Relaxed structures from a DFT study of an O vacancy holding one H in amorphous Ga2O3

They can include metastable forms and reference structures, such as a clean host or a free molecule. Learned potentials proposed many of the starting structures, and made any amorphous part.

A periodic cell (72 Ga, 1 H and 107 O atoms, charge -1), relaxed in HSE06:
180
Lattice="12.9124 0 0 0 12.9124 0 0 0 12.9124" pbc="T T T"
Ga 10.279 6.549 0.004
O 4.656 3.114 0.247
O 4.167 6.884 0.319
Ga 0.259 3.33 0.62
O 0.386 8.858 0.762
O 0.869 1.635 0.882
Ga 7.97 2.018 0.87
O 11.31 3.401 0.884
O 7.464 10.277 1.001
Ga 8.24 11.938 0.963
O 7.062 0.45 1.137
O 9.231 5.167 1.081
Ga 0.855 10.525 1.305
Ga 7.426 5.122 1.372
O 11.486 6.255 1.39
Ga 0.441 6.401 1.358
O 2.628 10.964 1.532
Ga 11.052 0.194 1.617
O 0.111 12.219 1.553
O 1.055 4.596 1.685
O 9.969 11.595 1.666
Ga 3.632 12.556 1.725
O 9.467 1.402 1.831
O 6.997 3.349 1.765
Ga 4.095 9.842 1.767
O 4.508 5.006 1.899
Ga 5.11 3.182 2.071
Ga 4.769 7.051 2.131
Ga 10.64 4.596 2.22
O 5.598 8.815 2.222
O 4.817 1.277 2.283
O 3.151 8.295 2.344
O 6.811 6.49 2.39
O 5.045 11.506 2.382
Ga 0.788 0.862 2.635
Ga 6.311 0.15 2.874
Ga 6.891 9.967 2.9
O 2.537 0.392 2.991
O 11.878 0.902 3.118
O 0.569 7.043 3.098
O 7.741 11.746 3.1
O 0.702 9.968 3.264
Ga 1.752 8.463 3.443
Ga 9.461 11.029 3.385
O 9.535 3.627 3.481
Ga 0.803 4.218 3.485
Ga 9.044 1.869 3.585
O 11.972 4.81 3.587
O 8.662 9.395 3.633
O 1.187 2.466 3.747
O 4.315 3.224 3.812
O 7.268 1.512 3.9
Ga 3.8 1.406 3.997
O 9.795 6.314 3.987
O 4.696 6.59 3.994
Ga 11.776 6.689 3.974
Ga 6.531 6.487 4.198
O 11.177 8.458 4.159
Ga 3.896 4.948 4.308
O 10.996 11.351 4.318
Ga 12.184 9.944 4.41
O 2.054 5.159 4.484
O 5.289 0.196 4.583
Ga 9.342 8 4.746
O 6.126 10.246 4.679
Ga 9.016 4.813 4.764
O 7.165 4.873 4.791
Ga 11.626 0.221 4.937
O 9.8 0.821 4.87
O 3.154 10.613 4.956
O 7.436 7.688 5.229
Ga 4.801 11.421 5.17
O 0.629 12.798 5.162
O 2.084 8.068 5.258
Ga 1.169 1.747 5.499
O 2.97 1.123 5.609
Ga 6.6 1.301 5.655
O 12.2 1.942 5.693
Ga 1.41 6.43 5.726
O 12.479 6.43 5.763
Ga 1.639 11.412 5.767
O 4.669 4.989 6.035
O 0.159 10.234 6.006
Ga 6.56 9.078 6.059
O 7.781 2.78 6.253
Ga 6.251 4.008 6.273
O 9.854 4.586 6.388
Ga 3.12 9.163 6.438
O 5.298 2.341 6.506
O 9.933 7.487 6.461
O 7.64 0.079 6.647
Ga 9.385 0.584 6.639
O 4.909 8.709 6.678
O 1.754 2.875 6.866
O 10.954 12.541 6.894
Ga 11.139 5.818 6.953
O 5.088 11.92 6.978
Ga 3.513 2.082 7.2
O 2.078 5.657 7.234
O 7.607 10.032 7.242
Ga 11.735 2.589 7.283
O 2.43 10.813 7.354
Ga 8.674 3.716 7.571
O 12.24 4.314 7.596
O 7.192 4.951 7.625
Ga 3.865 5.393 7.628
Ga 6.778 11.65 7.618
O 9.945 2.055 7.703
Ga 12.556 9.644 7.717
Ga 1.157 4.242 7.985
O 2.94 8.13 7.979
Ga 10.552 8.332 7.985
H 0.781 8.624 8.119
O 3.162 0.632 8.351
O 3.793 3.68 8.377
Ga 3.765 11.583 8.416
Ga 11.795 12.727 8.521
O 12.493 1.553 8.639
O 4.879 6.351 8.748
O 10.746 6.448 8.668
Ga 4.703 8.471 8.733
Ga 6.706 6.257 8.828
O 6.617 8.148 8.889
O 12.752 11.209 8.927
O 4.9 10.294 9.082
Ga 7.755 9.618 9.226
O 9.197 3.827 9.336
O 9.449 8.799 9.343
O 7.495 11.607 9.282
Ga 1.904 7.891 9.486
Ga 9.837 1.869 9.64
O 1.352 3.588 9.64
O 1.189 6.259 9.745
O 10.489 0.063 9.805
O 8.082 1.396 9.84
Ga 9.706 5.537 9.875
Ga 2.551 0.742 10.094
Ga 4.215 3.658 10.161
O 7.966 6.174 10.184
O 6.017 3.908 10.283
O 3.171 11.916 10.289
Ga 0.039 2.517 10.373
O 3.549 8.149 10.379
O 0.745 8.959 10.594
Ga 12.907 10.626 10.702
O 3.681 1.996 10.797
O 11.102 2.573 10.814
Ga 7.222 2.718 10.814
Ga 7.295 12.68 10.812
O 0.913 0.962 10.955
Ga 1.52 5.128 11.109
O 8.225 9.873 11.109
Ga 9.857 8.971 11.208
O 11.072 10.526 11.255
O 3.403 4.844 11.373
O 10.38 5.231 11.549
Ga 10.392 12.219 11.489
O 6.308 1.252 11.558
O 6.044 11.463 11.625
Ga 4.205 11.396 11.696
O 0.388 3.806 11.823
Ga 7.339 6.83 11.811
O 11.229 7.831 11.803
O 6.151 8.223 11.767
Ga 4.297 8.157 11.976
Ga 0.121 8.065 12.064
O 0.814 11.371 12.127
O 8.69 12.453 12.09
O 8.556 2.855 12.233
Ga 10.324 3.523 12.221
Ga 4.662 1.532 12.293
Ga 6.808 9.88 12.265
O 0.98 6.481 12.514
O 8.847 7.622 12.47
Ga 0.384 0.167 12.648
O 11.396 0.345 12.672
O 6.501 5.441 12.689
O 4.253 9.851 12.726
O 3.809 12.907 12.816
Ga 4.547 5.05 12.894

A periodic cell (72 Ga and 108 O atoms), relaxed in r2SCAN:
180
Lattice="12.9124 0 0 0 12.9124 0 0 0 12.9124" pbc="T T T"
Ga 4.514 5.04 0.028
Ga 10.252 6.504 0.008
O 4.576 3.14 0.324
O 4.15 6.867 0.298
Ga 0.286 3.248 0.618
Ga 7.92 1.96 0.813
O 0.393 8.811 0.783
O 0.927 1.581 0.944
O 11.331 3.321 0.885
Ga 8.244 11.89 0.948
O 7.468 10.235 0.985
O 7.048 0.376 1.149
O 9.235 5.118 1.099
Ga 0.434 6.335 1.305
Ga 0.832 10.522 1.283
Ga 7.435 5.086 1.402
O 11.486 6.207 1.362
O 2.619 10.955 1.509
Ga 11.023 0.206 1.628
O 1.088 4.561 1.63
O 0.059 12.2 1.626
Ga 4.084 9.828 1.699
O 9.944 11.589 1.704
Ga 3.633 12.542 1.726
O 9.424 1.394 1.804
O 6.979 3.305 1.751
O 4.464 5.027 2.034
Ga 5.115 3.129 2.116
Ga 4.786 7.077 2.137
O 5.611 8.81 2.131
Ga 10.658 4.517 2.204
O 4.816 1.225 2.281
O 3.162 8.281 2.304
O 6.836 6.488 2.395
O 5.03 11.454 2.405
Ga 0.766 0.781 2.743
Ga 6.303 0.1 2.882
Ga 6.879 9.919 2.919
O 2.553 0.317 3.04
O 11.81 0.993 3.102
O 0.558 6.976 3.05
O 0.709 9.953 3.231
O 7.692 11.671 3.181
Ga 1.702 8.417 3.324
Ga 0.82 4.206 3.435
Ga 9.452 10.998 3.427
O 9.542 3.603 3.486
Ga 9.021 1.852 3.564
O 11.978 4.77 3.554
O 1.227 2.465 3.731
O 8.656 9.35 3.69
O 4.334 3.164 3.84
O 7.246 1.484 3.894
Ga 3.776 1.366 4.033
O 4.741 6.683 4.027
Ga 11.768 6.664 3.953
Ga 3.948 4.974 4.141
O 9.807 6.326 4.066
Ga 6.576 6.492 4.213
O 11.22 8.459 4.188
O 11.004 11.346 4.339
O 2.101 5.119 4.42
Ga 12.23 9.955 4.443
O 5.274 0.157 4.607
O 7.189 4.843 4.749
O 6.016 10.067 4.724
Ga 9.043 4.787 4.779
Ga 9.394 8.015 4.844
Ga 11.596 0.257 4.9
O 9.773 0.82 4.882
O 0.603 12.892 4.888
O 2.106 7.967 5.128
O 3.163 10.59 5.151
Ga 4.84 11.387 5.204
O 7.46 7.629 5.358
Ga 1.159 1.856 5.504
Ga 1.416 6.346 5.647
O 2.903 1.051 5.661
Ga 6.606 1.286 5.656
O 12.205 1.964 5.727
O 12.498 6.324 5.714
Ga 1.694 11.662 5.675
O 4.691 4.966 5.935
O 0.326 10.341 5.941
O 7.788 2.762 6.242
Ga 6.259 3.989 6.214
Ga 6.487 8.973 6.156
Ga 3.087 9.024 6.269
O 9.86 4.569 6.424
O 5.289 2.329 6.484
O 10.097 7.551 6.543
O 7.64 0.065 6.664
Ga 9.4 0.575 6.662
O 1.805 3.007 6.839
O 4.771 8.564 6.836
O 10.99 12.553 6.907
Ga 11.174 5.787 6.96
O 5.048 11.885 7.015
Ga 3.514 2.128 7.206
O 2.156 5.796 7.23
O 7.538 10.028 7.245
Ga 11.763 2.611 7.33
Ga 3.937 5.366 7.533
O 2.074 11.381 7.474
Ga 8.653 3.69 7.586
O 7.175 4.943 7.602
Ga 6.754 11.668 7.648
O 9.954 2.066 7.731
O 12.289 4.333 7.653
Ga 0.609 10.007 7.758
O 2.15 8.794 7.889
Ga 1.215 4.372 8.064
Ga 10.733 8.161 8.163
O 12.459 8.597 8.216
O 3.284 0.759 8.439
O 3.828 3.725 8.376
Ga 3.662 11.68 8.43
Ga 11.827 12.723 8.544
O 12.537 1.546 8.648
O 4.87 6.432 8.649
O 10.681 6.307 8.718
Ga 6.698 6.233 8.823
Ga 4.803 8.513 8.816
O 6.682 8.163 8.871
O 4.741 10.319 9.121
O 12.835 11.284 9.069
Ga 7.855 9.631 9.199
O 9.62 8.967 9.318
O 7.481 11.583 9.305
O 9.03 3.751 9.409
Ga 1.766 7.829 9.447
O 1.197 6.129 9.642
Ga 9.797 1.812 9.652
O 1.414 3.525 9.653
O 10.479 0.024 9.804
O 8.029 1.338 9.824
Ga 9.633 5.442 9.927
Ga 2.545 0.816 10.137
Ga 4.223 3.677 10.168
O 7.937 6.189 10.2
O 3.509 8.046 10.213
O 6.026 3.956 10.268
O 3.097 11.961 10.306
Ga 0.033 2.493 10.366
O 0.838 8.955 10.662
O 11.085 2.558 10.773
Ga 7.25 2.756 10.771
Ga 12.905 10.599 10.784
Ga 7.276 12.693 10.834
O 3.688 2.047 10.866
O 0.902 0.956 11.004
Ga 1.521 5.069 11.109
O 8.216 9.808 11.1
Ga 9.875 8.972 11.242
O 3.407 4.873 11.373
O 11.083 10.51 11.357
Ga 10.405 12.218 11.507
O 6.344 1.317 11.647
O 10.368 5.177 11.571
O 6.026 11.459 11.626
O 6.091 8.203 11.693
Ga 4.173 11.395 11.663
O 0.355 3.775 11.821
Ga 7.297 6.816 11.843
O 11.22 7.786 11.781
Ga 4.223 8.103 11.885
Ga 0.103 8.045 12.083
O 8.689 12.434 12.087
O 8.567 2.827 12.212
Ga 10.341 3.459 12.232
Ga 6.78 9.852 12.246
O 0.81 11.338 12.226
Ga 4.668 1.551 12.347
O 0.989 6.45 12.453
O 8.824 7.592 12.489
O 4.174 9.803 12.635
Ga 0.395 0.162 12.703
O 11.398 0.359 12.684
O 6.472 5.418 12.732
O 3.818 12.901 12.818

A periodic cell (72 Ga, 1 H and 107 O atoms, charge +1), relaxed in r2SCAN:
180
Lattice="12.9124 0 0 0 12.9124 0 0 0 12.9124" pbc="T T T"
Ga 10.292 6.543 0.027
Ga 4.476 5.098 0.064
O 4.146 6.934 0.317
O 4.366 3.214 0.393
Ga 7.757 1.956 0.599
Ga 0.343 3.301 0.625
O 0.997 1.639 0.938
O 11.387 3.375 0.9
O 0.464 8.917 0.885
Ga 8.24 11.906 0.905
O 7.446 10.274 0.998
O 9.251 5.157 1.062
O 7.028 0.33 1.184
O 2.773 11 1.231
Ga 0.969 10.602 1.308
Ga 7.452 5.064 1.383
O 11.498 6.244 1.414
Ga 0.446 6.34 1.374
Ga 10.893 0.382 1.56
O 0.195 12.24 1.587
O 9.331 1.49 1.679
O 6.925 3.298 1.689
O 1.107 4.591 1.694
Ga 4.166 9.859 1.733
O 9.924 11.682 1.711
Ga 3.68 12.597 1.726
Ga 5.081 3.168 2.126
O 4.419 5.092 2.062
Ga 10.666 4.575 2.212
Ga 4.78 7.095 2.178
O 5.653 8.805 2.191
O 4.804 1.241 2.315
O 3.197 8.341 2.339
O 6.82 6.436 2.401
O 5.027 11.465 2.443
Ga 0.777 0.804 2.708
Ga 6.317 0.09 2.91
O 11.798 1.032 3.006
Ga 6.869 9.94 2.991
O 2.559 0.206 3.091
O 0.53 7.078 3.098
O 1.103 10.175 3.307
O 7.666 11.665 3.286
O 9.524 3.639 3.43
Ga 1.725 8.455 3.367
Ga 9.436 11.007 3.4
Ga 8.944 1.911 3.452
Ga 0.794 4.173 3.483
O 11.984 4.818 3.606
O 1.264 2.438 3.724
O 8.623 9.349 3.662
O 4.32 3.185 3.842
O 7.204 1.517 3.883
Ga 3.786 1.367 4.027
O 9.788 6.306 3.972
Ga 11.745 6.731 3.996
O 4.714 6.688 4.065
Ga 3.916 4.984 4.151
Ga 6.537 6.414 4.209
O 11.123 8.506 4.289
O 2.068 5.127 4.445
O 10.905 11.379 4.422
O 5.274 0.149 4.641
Ga 11.573 0.317 4.806
O 9.786 0.958 4.794
O 7.204 4.799 4.775
Ga 9.062 4.781 4.767
Ga 9.268 7.945 4.776
O 5.89 10.081 4.805
Ga 1.419 11.249 4.766
O 0.559 12.855 4.764
O 2.119 7.999 5.186
O 7.364 7.631 5.293
Ga 11.574 9.927 5.345
Ga 4.784 11.444 5.338
Ga 1.196 1.765 5.492
O 2.949 1.091 5.647
Ga 1.401 6.37 5.649
O 3.067 10.756 5.56
Ga 6.62 1.261 5.655
O 12.257 1.963 5.688
O 12.481 6.439 5.777
O 4.702 4.941 5.936
O 0.386 10.267 5.997
Ga 6.271 3.95 6.233
Ga 6.364 8.903 6.163
O 7.818 2.695 6.27
O 9.893 4.489 6.39
Ga 2.951 9.069 6.432
O 5.321 2.296 6.522
O 9.884 7.303 6.467
O 7.736 0.02 6.557
Ga 9.432 0.699 6.57
O 1.803 2.945 6.846
O 11.017 12.668 6.837
O 4.652 8.519 6.927
Ga 11.156 5.746 6.955
O 11.076 9.743 7.117
O 5.218 11.958 7.117
Ga 3.533 2.093 7.184
O 2.138 5.799 7.238
Ga 11.807 2.578 7.308
O 7.518 9.859 7.251
Ga 3.922 5.357 7.51
Ga 6.991 11.59 7.544
Ga 8.678 3.677 7.583
O 12.301 4.316 7.623
O 7.189 4.889 7.609
O 9.988 2.095 7.756
Ga 0.025 9.721 7.783
Ga 1.228 4.319 7.993
Ga 10.418 8.207 7.962
O 1.919 9.034 7.989
O 3.827 3.693 8.342
O 3.233 0.616 8.381
H 12.447 8.356 8.544
Ga 11.833 12.72 8.48
O 12.592 1.531 8.639
Ga 4.108 11.787 8.648
O 4.826 6.339 8.728
O 10.719 6.367 8.679
O 6.706 8.004 8.938
Ga 4.902 8.418 8.86
Ga 6.622 5.927 9.026
O 12.897 11.258 8.954
O 4.926 10.255 9.15
O 7.649 11.524 9.228
Ga 7.805 9.52 9.264
O 9.032 3.763 9.435
O 9.543 8.803 9.409
O 1.425 3.623 9.644
Ga 1.848 7.964 9.557
Ga 9.826 1.835 9.672
O 1.237 6.289 9.707
O 10.516 0.051 9.787
O 8.008 1.368 9.87
Ga 9.709 5.486 9.926
Ga 2.625 0.834 10.147
Ga 4.25 3.772 10.123
O 6.085 4.112 10.13
O 7.99 6.115 10.272
O 3.577 8.15 10.251
Ga 0.087 2.535 10.354
O 3.298 12.007 10.36
O 3.909 2.039 10.723
O 0.807 9.007 10.713
Ga 0.021 10.67 10.743
Ga 7.475 12.637 10.721
O 11.145 2.598 10.756
Ga 7.366 2.949 10.751
O 1.013 1.034 11.009
Ga 1.526 5.162 11.111
O 8.206 9.871 11.145
Ga 9.862 8.986 11.292
O 11.107 10.546 11.28
O 3.43 4.915 11.357
Ga 10.483 12.253 11.5
O 10.5 5.25 11.552
O 6.132 11.641 11.571
O 6.164 8.191 11.667
O 0.411 3.827 11.827
Ga 4.291 11.526 11.814
O 6.497 1.72 11.95
Ga 7.345 6.809 11.877
O 11.253 7.891 11.91
Ga 4.327 8.146 11.909
O 0.864 11.43 12.132
O 8.767 12.508 12.08
O 8.671 2.955 12.163
Ga 10.429 3.531 12.229
Ga 0.133 8.137 12.195
Ga 6.73 9.9 12.27
Ga 4.717 1.71 12.356
O 1.002 6.52 12.531
O 8.854 7.621 12.5
Ga 0.451 0.209 12.72
O 11.452 0.411 12.675
O 6.45 5.416 12.725
O 4.537 9.875 12.652
O 3.897 0.138 12.833

A periodic cell (72 Ga, 1 H and 107 O atoms, charge +1), relaxed in HSE06:
180
Lattice="12.9124 0 0 0 12.9124 0 0 0 12.9124" pbc="T T T"
Ga 10.289 6.548 0.021
Ga 4.469 5.109 0.062
O 4.152 6.947 0.308
O 4.35 3.225 0.398
Ga 7.75 1.968 0.612
Ga 0.331 3.312 0.617
O 0.971 1.651 0.932
O 11.378 3.396 0.89
O 0.465 8.941 0.88
Ga 8.245 11.903 0.908
O 7.452 10.275 0.994
O 9.24 5.173 1.066
O 7.052 0.333 1.193
O 2.786 11.005 1.245
Ga 0.987 10.608 1.32
Ga 7.442 5.076 1.373
O 11.486 6.249 1.41
Ga 0.43 6.333 1.377
Ga 10.882 0.388 1.559
O 0.222 12.245 1.58
O 9.333 1.499 1.688
O 6.918 3.315 1.692
O 1.089 4.591 1.698
Ga 4.174 9.863 1.734
O 9.922 11.688 1.721
Ga 3.694 12.602 1.728
O 4.418 5.104 2.048
Ga 5.075 3.181 2.119
Ga 10.654 4.586 2.208
Ga 4.78 7.096 2.176
O 5.654 8.81 2.202
O 4.828 1.249 2.318
O 3.207 8.345 2.346
O 6.81 6.435 2.402
O 5.034 11.472 2.442
Ga 0.78 0.812 2.695
Ga 6.326 0.09 2.911
O 11.802 1.005 3.003
Ga 6.873 9.939 2.994
O 2.569 0.255 3.063
O 0.523 7.087 3.091
O 1.122 10.169 3.314
O 7.668 11.656 3.285
O 9.525 3.642 3.434
Ga 1.732 8.447 3.366
Ga 9.437 11.001 3.4
Ga 8.953 1.912 3.462
Ga 0.783 4.178 3.483
O 11.979 4.831 3.596
O 1.229 2.442 3.73
O 8.623 9.349 3.666
O 4.3 3.195 3.823
O 7.22 1.503 3.892
Ga 3.801 1.372 4.02
O 9.786 6.307 3.976
Ga 11.743 6.735 3.999
O 4.713 6.673 4.061
Ga 3.905 4.983 4.158
Ga 6.533 6.411 4.206
O 11.117 8.504 4.3
O 2.058 5.133 4.442
O 10.892 11.371 4.438
O 5.278 0.149 4.641
Ga 11.581 0.307 4.8
O 9.798 0.961 4.801
O 7.204 4.807 4.784
Ga 9.057 4.784 4.765
Ga 9.264 7.939 4.775
O 5.886 10.091 4.809
Ga 1.411 11.23 4.781
O 0.57 12.84 4.755
O 2.117 7.995 5.191
O 7.356 7.635 5.281
Ga 4.781 11.451 5.343
Ga 11.564 9.921 5.358
Ga 1.2 1.748 5.482
O 2.956 1.094 5.634
O 3.067 10.754 5.566
Ga 6.624 1.259 5.659
O 12.264 1.923 5.706
Ga 1.395 6.369 5.655
O 12.477 6.433 5.775
O 4.693 4.932 5.94
O 0.376 10.256 6.002
Ga 6.267 3.949 6.233
Ga 6.356 8.903 6.152
O 7.805 2.697 6.274
O 9.878 4.491 6.388
Ga 2.952 9.067 6.434
O 5.317 2.295 6.51
O 9.883 7.3 6.464
O 7.74 0.023 6.566
Ga 9.441 0.681 6.57
O 1.802 2.914 6.846
Ga 11.152 5.734 6.946
O 4.653 8.52 6.921
O 11.011 12.652 6.853
O 11.084 9.722 7.127
O 5.225 11.965 7.117
Ga 3.535 2.08 7.18
O 2.128 5.769 7.233
O 7.507 9.85 7.244
Ga 11.799 2.557 7.309
Ga 3.913 5.341 7.515
Ga 6.993 11.581 7.532
Ga 8.673 3.673 7.578
O 12.297 4.296 7.589
O 7.182 4.88 7.61
O 9.981 2.082 7.755
Ga 0.027 9.721 7.792
Ga 1.218 4.287 7.968
Ga 10.421 8.19 7.961
O 1.925 9.039 7.991
O 3.82 3.682 8.347
O 3.235 0.613 8.384
Ga 11.825 12.718 8.491
O 12.576 1.528 8.65
H 12.462 8.346 8.555
Ga 4.114 11.798 8.647
O 4.829 6.335 8.711
O 10.714 6.352 8.668
O 6.7 8.006 8.95
Ga 4.905 8.426 8.853
Ga 6.615 5.921 9.016
O 12.891 11.257 8.957
O 4.915 10.261 9.123
O 7.657 11.504 9.21
Ga 7.812 9.507 9.254
O 9.039 3.756 9.422
O 9.544 8.786 9.404
O 1.394 3.648 9.636
Ga 1.861 7.987 9.571
Ga 9.822 1.838 9.675
O 1.253 6.321 9.726
O 10.514 0.056 9.799
O 8.008 1.356 9.9
Ga 9.699 5.478 9.918
Ga 4.252 3.769 10.124
O 6.085 4.095 10.128
Ga 2.633 0.833 10.154
O 3.596 8.157 10.249
O 7.98 6.108 10.259
Ga 0.084 2.542 10.358
O 3.33 12.022 10.366
O 3.907 2.041 10.729
O 0.813 9.016 10.726
Ga 0.026 10.672 10.745
Ga 7.51 12.597 10.706
O 11.14 2.6 10.761
Ga 7.349 2.931 10.771
O 1.024 1.052 11.009
Ga 1.525 5.172 11.103
O 8.219 9.869 11.132
Ga 9.873 8.986 11.282
O 11.114 10.548 11.271
O 3.428 4.909 11.355
O 10.48 5.255 11.547
Ga 10.493 12.25 11.506
O 6.152 11.633 11.562
O 6.174 8.202 11.679
O 0.417 3.837 11.824
Ga 4.316 11.537 11.819
Ga 7.346 6.812 11.862
O 11.256 7.901 11.92
Ga 4.34 8.163 11.91
O 6.484 1.751 11.988
O 0.87 11.452 12.115
O 8.777 12.484 12.081
O 8.667 2.957 12.168
Ga 10.419 3.538 12.223
Ga 0.136 8.143 12.204
Ga 6.753 9.9 12.265
Ga 4.706 1.724 12.366
O 0.991 6.526 12.544
O 8.858 7.619 12.478
Ga 0.45 0.213 12.721
O 11.453 0.399 12.684
O 6.446 5.431 12.719
O 4.538 9.886 12.652
O 3.919 0.139 12.841

A periodic cell (72 Ga, 1 H and 107 O atoms, charge +1), relaxed in r2SCAN:
180
Lattice="12.9124 0 0 0 12.9124 0 0 0 12.9124" pbc="T T T"
Ga 10.212 6.533 0.063
O 4.103 6.965 0.179
O 4.437 3.173 0.277
Ga 7.798 1.916 0.633
Ga 0.321 3.286 0.666
O 11.367 3.383 0.925
O 0.413 8.864 0.935
O 0.966 1.616 0.959
O 7.398 10.228 0.967
Ga 8.234 11.852 0.962
O 9.226 5.15 1.085
O 7.025 0.312 1.178
Ga 7.416 5.06 1.338
Ga 0.917 10.571 1.302
O 2.733 10.965 1.317
O 11.465 6.249 1.443
Ga 0.419 6.324 1.411
Ga 10.936 0.292 1.572
O 6.914 3.286 1.642
O 0.153 12.224 1.614
O 9.362 1.425 1.694
O 1.087 4.579 1.733
Ga 4.13 9.817 1.725
O 9.951 11.607 1.734
Ga 3.679 12.57 1.731
O 4.428 5.098 1.874
Ga 5.049 3.206 2.044
Ga 4.728 7.041 2.093
Ga 10.649 4.585 2.24
O 5.606 8.768 2.174
O 4.796 1.263 2.292
O 3.153 8.286 2.328
O 6.803 6.435 2.362
O 5.027 11.454 2.469
Ga 0.757 0.803 2.73
Ga 6.34 0.117 2.901
Ga 6.88 9.898 2.93
O 11.769 0.995 3.043
O 2.556 0.225 3.076
O 0.528 7.043 3.152
O 7.705 11.639 3.215
O 0.983 10.125 3.309
Ga 1.697 8.445 3.371
Ga 9.481 10.949 3.437
Ga 9.031 1.861 3.473
O 9.539 3.612 3.456
Ga 0.789 4.19 3.527
O 11.975 4.811 3.648
O 8.642 9.3 3.608
O 1.241 2.449 3.743
O 4.297 3.241 3.783
O 7.273 1.514 3.865
Ga 3.789 1.401 3.992
O 9.789 6.281 3.979
O 4.678 6.615 3.998
Ga 11.743 6.707 4.043
Ga 6.514 6.43 4.163
Ga 3.891 4.965 4.295
O 11.142 8.481 4.369
O 2.049 5.142 4.524
O 10.917 11.272 4.545
O 5.321 0.218 4.61
Ga 1.453 11.266 4.671
O 0.575 12.852 4.73
Ga 11.589 0.245 4.838
O 9.804 0.878 4.84
O 7.18 4.823 4.762
Ga 9.037 4.759 4.779
Ga 9.255 7.922 4.755
O 5.992 10.055 4.764
O 3.197 10.742 5.12
Ga 4.9 11.462 5.174
O 7.356 7.625 5.262
O 2.118 8.063 5.261
Ga 1.205 1.774 5.507
Ga 11.709 9.839 5.459
O 2.967 1.131 5.619
Ga 6.665 1.314 5.635
O 12.265 1.886 5.739
Ga 1.416 6.412 5.727
O 12.49 6.442 5.832
O 4.707 4.988 6.015
O 0.509 10.343 6.042
O 7.835 2.753 6.239
Ga 6.283 3.981 6.243
Ga 6.478 8.943 6.191
Ga 3.185 9.236 6.204
O 9.905 4.501 6.396
O 5.332 2.328 6.491
O 9.785 7.296 6.471
O 7.719 0.069 6.594
Ga 9.462 0.609 6.622
O 1.803 2.956 6.864
O 4.73 8.514 6.866
O 11.019 12.55 6.904
Ga 11.171 5.729 6.984
O 5.192 11.857 7.021
Ga 3.546 2.082 7.192
O 7.613 9.97 7.232
Ga 11.824 2.548 7.34
O 2.151 5.814 7.308
O 11.502 9.337 7.288
Ga 8.706 3.664 7.588
O 7.217 4.899 7.61
Ga 3.933 5.368 7.609
Ga 6.944 11.655 7.591
O 10.002 2.058 7.748
O 12.295 4.294 7.655
Ga 0.378 9.685 7.844
O 2.737 10.324 7.787
Ga 1.225 4.314 8.043
Ga 10.269 8.147 7.984
O 3.256 0.584 8.336
O 3.835 3.681 8.363
Ga 4.051 11.615 8.524
Ga 11.866 12.67 8.531
H 2.747 9.773 8.589
O 12.598 1.495 8.667
O 10.732 6.403 8.697
O 6.777 8.031 8.725
O 4.873 6.379 8.782
Ga 4.931 8.422 8.829
Ga 6.717 6.095 8.894
O 0.008 11.217 9.028
O 5.189 10.234 9.176
Ga 7.737 9.63 9.263
O 7.632 11.634 9.269
O 9.104 3.781 9.411
Ga 1.482 7.924 9.412
O 9.502 8.895 9.401
Ga 9.86 1.823 9.674
O 1.431 3.565 9.668
O 1.084 6.199 9.72
O 10.534 0.035 9.81
O 8.057 1.391 9.856
Ga 9.717 5.482 9.944
O 3.371 8.271 10.047
Ga 2.627 0.739 10.085
Ga 4.255 3.678 10.147
O 6.069 4.015 10.184
O 7.996 6.154 10.227
O 3.274 11.89 10.278
Ga 0.104 2.476 10.388
O 3.893 1.941 10.708
O 11.155 2.577 10.786
Ga 7.352 2.893 10.763
O 0.655 8.938 10.778
Ga 12.861 10.627 10.811
Ga 7.39 12.731 10.81
O 1.03 0.957 11.009
Ga 1.493 5.115 11.128
O 8.128 9.85 11.143
O 3.4 4.888 11.302
Ga 9.786 8.983 11.31
O 11.039 10.53 11.335
O 6.053 8.191 11.476
Ga 10.432 12.248 11.517
O 10.467 5.239 11.582
O 6.084 11.624 11.606
Ga 4.184 8.159 11.737
Ga 7.267 6.839 11.812
Ga 4.249 11.492 11.763
O 6.519 1.525 11.865
O 0.418 3.765 11.858
O 11.16 7.872 11.948
O 8.733 12.492 12.126
O 8.649 2.93 12.185
Ga 10.418 3.513 12.246
Ga 6.634 9.881 12.236
O 0.84 11.366 12.195
Ga 4.734 1.615 12.325
Ga 0.041 8.074 12.261
O 8.766 7.612 12.503
O 0.944 6.47 12.555
O 4.449 9.837 12.61
Ga 0.452 0.181 12.726
O 11.452 0.379 12.678
O 6.44 5.434 12.674
O 3.852 0.077 12.824
Ga 4.478 5.108 12.868
